Relaxed structures from a DFT study of the Cu adatom on Al-terminated θ-CuAl2(110)

They can include metastable forms and reference structures, such as a clean host or a free molecule. Learned potentials proposed many of the starting structures, and made any amorphous part.

A slab (Al70Cu29), relaxed in r2SCAN with the first 42 atoms held:
99
Lattice="9.5986 -8.4877 0 11.9983 4.2438 0 0 0 23" pbc="T T F"
Al 9.599 -7.717 6.5
Al 9.599 -5.014 6.5
Al 14.398 -5.014 6.5
Al 19.197 -5.014 6.5
Al 7.199 -3.473 6.5
Al 11.998 -3.473 6.5
Al 16.798 -3.473 6.5
Al 2.4 -0.77 6.5
Al 7.199 -0.77 6.5
Al 11.998 -0.77 6.5
Al 16.798 -0.77 6.5
Al 4.799 0.77 6.5
Al 9.599 0.77 6.5
Al 14.398 0.77 6.5
Al 7.199 -6.366 7.851
Al 11.998 -6.366 7.851
Al 4.799 -2.122 7.851
Al 9.599 -2.122 7.851
Al 14.398 -2.122 7.851
Al 7.199 2.122 7.851
Al 11.998 2.122 7.851
Cu 5.999 -4.244 8.622
Cu 8.399 -4.244 8.622
Cu 10.798 -4.244 8.622
Cu 13.198 -4.244 8.622
Cu 15.598 -4.244 8.622
Cu 17.997 -4.244 8.622
Cu 20.397 -4.244 8.622
Cu 1.2 0 8.622
Cu 3.599 0 8.622
Cu 5.999 0 8.622
Cu 8.399 0 8.622
Cu 10.798 0 8.622
Cu 13.198 0 8.622
Cu 15.598 0 8.622
Al 9.599 -6.366 9.392
Al 14.398 -6.366 9.392
Al 2.4 -2.122 9.392
Al 7.199 -2.122 9.392
Al 11.998 -2.122 9.392
Al 16.798 -2.122 9.392
Al 9.599 2.122 9.392
Al 7.194 -4.966 10.746
Al 11.986 -4.977 10.716
Al 16.787 -4.983 10.722
Al 4.804 -3.501 10.739
Al 14.414 -3.512 10.708
Al 19.207 -3.504 10.722
Al 9.593 -0.742 10.739
Al 14.394 -0.718 10.717
Al 2.412 0.733 10.716
Al 7.204 0.722 10.746
Al 12.002 0.718 10.717
Al 11.981 3.512 10.708
Al 9.611 -3.526 10.765
Al 4.786 -0.718 10.765
Al 7.198 -2.122 11.88
Al 9.595 -6.364 12.104
Al 14.4 -6.368 12.104
Al 2.422 -2.139 12.105
Al 11.975 -2.105 12.105
Al 16.816 -2.125 12.093
Al 9.579 2.125 12.094
Cu 7.22 -6.369 12.842
Cu 11.998 -6.366 12.818
Cu 13.196 -4.22 12.787
Cu 17.997 -4.244 12.819
Cu 14.413 -2.114 12.784
Cu 1.201 -0.024 12.787
Cu 10.79 -0.001 12.83
Cu 15.605 0 12.83
Cu 7.176 2.125 12.841
Cu 11.982 2.114 12.784
Cu 8.378 -4.219 12.91
Cu 4.839 -2.133 12.93
Cu 9.557 -2.111 12.929
Cu 6.019 -0.025 12.91
Al 5.982 -4.3 13.622
Al 10.83 -4.258 13.568
Al 20.403 -4.261 13.613
Al 15.591 -4.227 13.614
Al 3.567 0.015 13.568
Al 13.198 0 13.619
Al 8.415 0.056 13.621
Cu 7.199 -2.122 14.196
Al 13.248 -2.8 14.945
Al 15.657 -1.442 14.948
Al 10.736 1.444 14.947
Al 13.146 2.8 14.945
Al 10.839 -7.155 14.966
Al 8.5 -5.821 14.994
Al 13.155 -5.576 14.966
Al 3.433 -2.866 14.985
Al 17.987 -2.831 14.968
Al 10.962 -1.378 14.984
Al 5.894 1.576 14.994
Al 8.405 2.832 14.968
Al 8.956 -3.183 15.376
Al 5.441 -1.061 15.375
